Relaxed structures from a DFT study of the reaction O-AlMe(OiPr)* + NH3 → O-Al(NH2)(OiPr)* + CH4 (co-reactant's ligand exchange; following O-H* + AlMe2(OiPr) → O-AlMe(OiPr)* + CH4; the grafted Al is bonded to one O and one OH of the surface) on α-cristobalite SiO2(101) with 4.9 single silanols per nm²

They can include metastable forms and reference structures, such as a clean host or a free molecule. Learned potentials proposed many of the starting structures, and made any amorphous part.

A slab (AlC3H24NO65Si32), relaxed in r2SCAN+rVV10 with the first 40 atoms held:
126
Lattice="12.8567 0 0 -2.0524 12.6918 0 0 0 27.5" pbc="T T F"
H 7.08 2.814 6
H 3.353 5.987 6
H -0.375 9.16 6
H 8.755 12.333 6
H 1.73 0.184 6.474
H 10.859 3.357 6.474
H 7.132 6.53 6.474
H 3.405 9.703 6.474
O 5.86 1.102 7.332
O 2.133 4.275 7.332
O 11.262 7.448 7.332
O 7.535 10.621 7.332
Si 6.589 2.542 7.355
Si 2.862 5.715 7.355
Si -0.866 8.888 7.355
Si 8.264 12.061 7.355
Si 2.254 0.294 7.843
O 9.266 0.518 7.774
Si 11.383 3.467 7.843
O 5.539 3.691 7.774
Si 7.656 6.64 7.843
O 1.812 6.864 7.774
Si 3.929 9.813 7.843
O 10.942 10.037 7.774
O 0 2.816 7.898
O 9.129 5.989 7.898
O 5.402 9.162 7.898
O 1.675 12.335 7.898
Si 5.232 0.017 8.345
O 2.383 1.84 8.29
Si 1.505 3.19 8.345
O 11.512 5.013 8.29
Si 10.634 6.363 8.345
O 7.785 8.186 8.29
Si 6.907 9.536 8.345
O 4.058 11.358 8.29
O 7.806 2.577 8.414
O 4.078 5.75 8.414
O 0.351 8.923 8.414
O 9.48 12.096 8.414
Si 1.644 8.062 8.845
Si 9.106 1.72 8.854
O 10.408 2.674 8.865
Si 5.377 4.898 8.866
O 6.685 5.845 8.862
O 2.952 9.013 8.867
Si 10.781 11.238 8.851
O -0.776 12.196 8.862
O 5.248 0.666 9.821
O 1.54 3.817 9.832
O 10.641 7.002 9.825
O 6.972 10.144 9.834
O 1.387 7.448 10.314
O 10.591 10.658 10.343
O 8.921 1.153 10.362
O 5.184 4.415 10.4
O 0.052 2.175 11.236
O 5.5 8.468 11.246
O 1.717 11.693 11.206
Si 4.551 0.412 11.251
Si 0.867 3.574 11.274
O 9.205 5.334 11.256
Si 9.981 6.759 11.273
Si 6.305 9.869 11.268
O 5.277 11.098 11.541
O 3.583 1.638 11.618
O -0.14 4.794 11.601
O 8.963 7.962 11.623
Si 1.888 7.675 11.831
Si 9.396 1.364 11.898
Si 11.078 10.875 11.874
Si 5.622 4.603 11.954
O 3.355 7.032 12.015
O -0.317 10.246 12.114
O 10.865 0.77 12.167
O 7.101 3.997 12.18
O 2.054 9.242 12.156
O -1.658 12.445 12.23
O 9.444 2.919 12.307
O 5.752 0.397 12.356
Si 12.425 1.127 12.38
O 2.001 3.558 12.427
Si 8.656 4.327 12.408
O 11.148 6.768 12.389
Si 4.843 7.522 12.398
O 7.422 9.902 12.433
Si 1.236 10.629 12.352
O 5.7 6.147 12.451
Si 5.033 12.248 12.627
Si -0.391 5.909 12.749
O 8.347 0.525 12.83
Si 3.342 2.728 12.804
O 0.868 6.923 12.838
Si 8.784 9.081 12.791
O 10.009 10.13 12.824
O 4.592 3.756 12.867
O -0.182 1.792 13.846
O 4.908 8.416 13.758
O 1.583 11.239 13.777
O 8.879 5.014 13.867
H 5 10.484 14.047
O 4.65 11.4 14.036
H 0.719 1.715 14.191
O 3.038 2.013 14.216
H 9.793 5.069 14.18
O -0.732 5.183 14.166
O 8.678 8.396 14.249
H -0.363 4.306 14.315
H 8.413 7.472 14.295
H 4.167 8.584 14.388
H 3.685 1.401 14.643
Al 2.903 11.39 14.871
H 6.731 1.227 15.24
O 4.89 0.323 15.471
H 5.043 2.979 15.663
N 3.179 9.769 15.672
H 2.337 9.244 15.876
C 5.978 1.064 16.027
C 5.478 2.42 16.491
H 3.769 9.69 16.491
H 4.972 12.023 16.813
H 6.302 3.007 16.9
C 6.626 0.288 17.162
H 4.716 2.296 17.264
H 7.458 0.85 17.59
H 5.895 0.095 17.949

A slab (AlC3H24NO65Si32), relaxed in r2SCAN+rVV10 with the first 40 atoms held:
126
Lattice="12.8567 0 0 -2.0524 12.6918 0 0 0 27.5" pbc="T T F"
H 7.08 2.814 6
H 3.353 5.987 6
H -0.375 9.16 6
H 8.755 12.333 6
H 1.73 0.184 6.474
H 10.859 3.357 6.474
H 7.132 6.53 6.474
H 3.405 9.703 6.474
O 5.86 1.102 7.332
O 2.133 4.275 7.332
O 11.262 7.448 7.332
O 7.535 10.621 7.332
Si 6.589 2.542 7.355
Si 2.862 5.715 7.355
Si -0.866 8.888 7.355
Si 8.264 12.061 7.355
Si 2.254 0.294 7.843
O 9.266 0.518 7.774
Si 11.383 3.467 7.843
O 5.539 3.691 7.774
Si 7.656 6.64 7.843
O 1.812 6.864 7.774
Si 3.929 9.813 7.843
O 10.942 10.037 7.774
O 0 2.816 7.898
O 9.129 5.989 7.898
O 5.402 9.162 7.898
O 1.675 12.335 7.898
Si 5.232 0.017 8.345
O 2.383 1.84 8.29
Si 1.505 3.19 8.345
O 11.512 5.013 8.29
Si 10.634 6.363 8.345
O 7.785 8.186 8.29
Si 6.907 9.536 8.345
O 4.058 11.358 8.29
O 7.806 2.577 8.414
O 4.078 5.75 8.414
O 0.351 8.923 8.414
O 9.48 12.096 8.414
Si 1.644 8.061 8.844
Si 9.106 1.72 8.853
O 10.408 2.674 8.865
Si 5.377 4.898 8.865
O 6.685 5.845 8.861
O 2.952 9.014 8.866
Si 10.781 11.238 8.851
O -0.776 12.196 8.862
O 5.243 0.671 9.82
O 1.541 3.818 9.831
O 10.646 7.001 9.825
O 6.965 10.146 9.835
O 1.391 7.44 10.311
O 10.592 10.658 10.344
O 8.922 1.153 10.361
O 5.187 4.408 10.396
O 0.062 2.166 11.234
O 5.503 8.465 11.248
O 1.724 11.688 11.2
Si 4.552 0.411 11.252
Si 0.87 3.571 11.274
O 9.208 5.329 11.252
Si 9.984 6.753 11.271
Si 6.308 9.866 11.274
O 3.579 1.628 11.637
O -0.144 4.785 11.602
O 8.966 7.956 11.619
O 5.276 11.089 11.565
Si 1.894 7.664 11.827
Si 9.402 1.362 11.896
Si 5.629 4.597 11.949
Si 11.083 10.869 11.874
O 3.361 7.022 12.015
O 2.06 9.232 12.147
O -0.31 10.241 12.108
O 10.871 0.767 12.162
O 7.106 3.988 12.176
O -1.654 12.438 12.237
O 9.452 2.916 12.307
Si 1.244 10.62 12.343
O 5.755 0.397 12.353
Si 12.431 1.122 12.379
O 2.003 3.561 12.426
Si 8.66 4.322 12.405
O 5.712 6.142 12.441
O 11.15 6.763 12.39
Si 4.849 7.513 12.395
O 7.43 9.899 12.433
Si 5.034 12.252 12.637
Si -0.39 5.903 12.749
O 8.353 0.524 12.828
Si 3.343 2.732 12.812
O 0.872 6.913 12.834
Si 8.789 9.071 12.79
O 10.017 10.119 12.823
O 4.594 3.759 12.862
O -0.181 1.793 13.843
O 4.918 8.397 13.76
O 1.596 11.226 13.768
O 8.886 5.013 13.863
H 5.016 10.524 14.098
O 4.651 11.432 14.065
H 0.721 1.72 14.19
O 3.038 2.041 14.235
H 9.799 5.049 14.18
O -0.73 5.179 14.167
O 8.676 8.379 14.244
H -0.362 4.301 14.315
H 8.484 7.437 14.28
H 4.18 8.555 14.389
H 3.67 1.408 14.659
H 7.058 1.652 14.9
Al 2.893 11.398 14.882
H 5.741 2.794 15.207
O 4.799 0.314 15.489
C 6.425 2.083 15.678
N 3.209 9.809 15.721
H 2.384 9.284 15.986
C 5.639 1.008 16.412
H 7.068 2.633 16.368
H 3.849 9.749 16.504
H 6.35 0.295 16.858
H 4.063 2.3 17.09
C 4.777 1.591 17.516
H 4.218 0.804 18.024
H 5.388 2.117 18.252

A slab (AlC3H24NO65Si32), relaxed in r2SCAN+rVV10 with the first 40 atoms held:
126
Lattice="12.8567 0 0 -2.0524 12.6918 0 0 0 27.5" pbc="T T F"
H 7.08 2.814 6
H 3.353 5.987 6
H -0.375 9.16 6
H 8.755 12.333 6
H 1.73 0.184 6.474
H 10.859 3.357 6.474
H 7.132 6.53 6.474
H 3.405 9.703 6.474
O 5.86 1.102 7.332
O 2.133 4.275 7.332
O 11.262 7.448 7.332
O 7.535 10.621 7.332
Si 6.589 2.542 7.355
Si 2.862 5.715 7.355
Si -0.866 8.888 7.355
Si 8.264 12.061 7.355
Si 2.254 0.294 7.843
O 9.266 0.518 7.774
Si 11.383 3.467 7.843
O 5.539 3.691 7.774
Si 7.656 6.64 7.843
O 1.812 6.864 7.774
Si 3.929 9.813 7.843
O 10.942 10.037 7.774
O 0 2.816 7.898
O 9.129 5.989 7.898
O 5.402 9.162 7.898
O 1.675 12.335 7.898
Si 5.232 0.017 8.345
O 2.383 1.84 8.29
Si 1.505 3.19 8.345
O 11.512 5.013 8.29
Si 10.634 6.363 8.345
O 7.785 8.186 8.29
Si 6.907 9.536 8.345
O 4.058 11.358 8.29
O 7.806 2.577 8.414
O 4.078 5.75 8.414
O 0.351 8.923 8.414
O 9.48 12.096 8.414
Si 9.103 1.719 8.849
Si 5.379 4.894 8.85
O 10.407 2.673 8.864
O 6.681 5.847 8.866
Si 1.649 8.069 8.868
O 2.959 9.014 8.861
Si 10.774 11.238 8.851
O -0.774 12.187 8.866
O 5.285 0.631 9.835
O 1.555 3.798 9.84
O 10.667 6.995 9.829
O 6.936 10.169 9.824
O 8.873 1.148 10.337
O 10.518 10.671 10.34
O 5.191 4.325 10.355
O 1.452 7.57 10.397
O 0.048 2.124 11.205
O 9.219 5.312 11.227
O 5.505 8.477 11.238
O 1.8 11.583 11.202
Si 4.626 0.305 11.266
Si 0.867 3.512 11.268
Si 10.01 6.727 11.272
Si 6.274 9.906 11.265
O 3.569 1.501 11.586
O -0.108 4.746 11.614
O 8.992 7.928 11.625
O 5.246 11.102 11.6
Si 9.385 1.332 11.861
Si 5.678 4.524 11.885
Si 11.035 10.854 11.861
O 10.845 0.681 12.031
Si 1.9 7.745 11.951
O -0.352 10.217 11.997
O 7.149 3.926 12.135
O 3.386 7.146 12.154
O 9.526 2.895 12.255
O 5.731 6.074 12.315
O -1.694 12.408 12.286
O 5.756 0.344 12.422
Si 12.371 1.103 12.363
O 2.032 3.455 12.41
Si 8.706 4.277 12.37
O 11.166 6.712 12.401
Si 4.938 7.482 12.393
O 7.438 9.923 12.385
Si 1.147 10.679 12.4
O 1.971 9.279 12.459
Si 3.399 2.662 12.674
O 8.333 0.577 12.824
O 4.639 3.675 12.812
Si -0.367 5.854 12.767
Si 8.751 9.061 12.759
O 10.02 10.059 12.847
Si 5.062 12.21 12.773
O 0.883 6.873 12.864
O 1.204 11.538 13.742
O -0.274 1.818 13.789
O 8.928 4.962 13.833
O 5.154 8.191 13.844
O 3.305 1.85 14.145
H -0.426 4.161 14.227
H 9.828 4.909 14.182
O -0.697 5.087 14.165
H 6.065 8.238 14.166
O 8.397 8.348 14.18
H 4.725 10.56 14.234
O 4.961 11.494 14.218
H 8.736 7.458 14.325
H 0.268 1.239 14.459
Al 2.902 0.074 14.895
H 5.977 1.412 14.927
H 3.87 2.198 14.855
H -1.467 12.041 15.158
N 1.124 0.193 15.325
C 6.025 1.445 16.019
O 3.891 0.351 16.248
H 0.97 0.435 16.298
H 7.08 1.411 16.295
H 3.636 12.045 16.269
H 5.617 2.4 16.37
C 5.25 0.288 16.635
C 5.323 0.312 18.151
H 6.358 0.239 18.492
H 4.896 1.242 18.533
H 2.706 12.17 18.569
